Relaxed crystal structures

Ca3(BO3)P (P63/mmc), relaxed in r2SCAN:
{"group": "P6_3/mmc", "cell": {"a": 5.048, "c": 11.862}, "sites": [["Ca", "2b", 0, 0, 0.25], ["Ca", "4f", "1/3", "2/3", 0.6029], ["B", "2c", "1/3", "2/3", 0.25], ["P", "2a", 0, 0, 0], ["O", "6h", 0.4895, 0.979, 0.25]]}

Ag3BO3 (R-3c), relaxed in r2SCAN:
{"group": "R-3c", "cell": {"a": 9.918, "c": 13.436}, "sites": [["Ag", "36f", 0.0024, 0.4947, 0.1232], ["B", "12c", 0, 0, 0.1253], ["O", "36f", 0.009, 0.1429, 0.1247]]}

BaAl2O(BO3)2 (R32), relaxed in r2SCAN:
{"group": "R32", "cell": {"a": 5.021, "c": 24.525}, "sites": [["Ba", "3a", 0, 0, 0], ["Al", "6c", 0, 0, 0.4315], ["B", "6c", 0, 0, 0.2632], ["O", "3b", 0, 0, 0.5], ["O", "18f", 0.0269, 0.5742, 0.9328]]}

MgGe(BO3)2 (R-3), relaxed in r2SCAN:
{"group": "R-3", "cell": {"a": 4.571, "c": 14.402}, "sites": [["Mg", "3a", 0, 0, 0], ["Ge", "3b", 0, 0, 0.5], ["B", "6c", 0, 0, 0.242], ["O", "18f", 0.0208, 0.3107, 0.2443]]}

MgSi(BO3)2 (R-3), relaxed in r2SCAN:
{"group": "R-3", "cell": {"a": 4.482, "c": 14.081}, "sites": [["Mg", "3a", 0, 0, 0], ["Si", "3b", 0, 0, 0.5], ["B", "6c", 0, 0, 0.2389], ["O", "18f", 0.0348, 0.3226, 0.2414]]}

Cs2SiB4O9 (C2), relaxed in r2SCAN:
{"group": "C2", "cell": {"a": 9.395, "b": 10.035, "c": 6.714, "beta": 134.1}, "sites": [["Cs", "2a", 0, 0, 0], ["Cs", "2b", 0, 0.2778, 0.5], ["Si", "2a", 0, 0.5158, 0], ["B", "4c", 0.0577, 0.6753, 0.3884], ["B", "4c", 0.2242, 0.8165, 0.798], ["O", "2b", 0, 0.5942, 0.5], ["O", "4c", 0.1099, 0.7648, 0.835], ["O", "4c", 0.1256, 0.5995, 0.2838], ["O", "4c", 0.1573, 0.4224, 0.0306], ["O", "4c", 0.2261, 0.7679, 0.6109]]}

LaWBO6 (P21), relaxed in r2SCAN:
{"group": "P2_1", "cell": {"a": 6.035, "b": 4.096, "c": 9.47, "beta": 99.83}, "sites": [["La", "2a", 0.1424, 0, 0.1979], ["W", "2a", 0.2876, 0.9377, 0.6448], ["B", "2a", 0.3838, 0.4162, 0.0014], ["O", "2a", 0.0593, 0.0122, 0.7457], ["O", "2a", 0.1759, 0.5165, 0.0042], ["O", "2a", 0.2325, 0.0147, 0.4583], ["O", "2a", 0.2807, 0.5047, 0.659], ["O", "2a", 0.4273, 0.5184, 0.269], ["O", "2a", 0.4363, 0.0908, 0.0335]]}
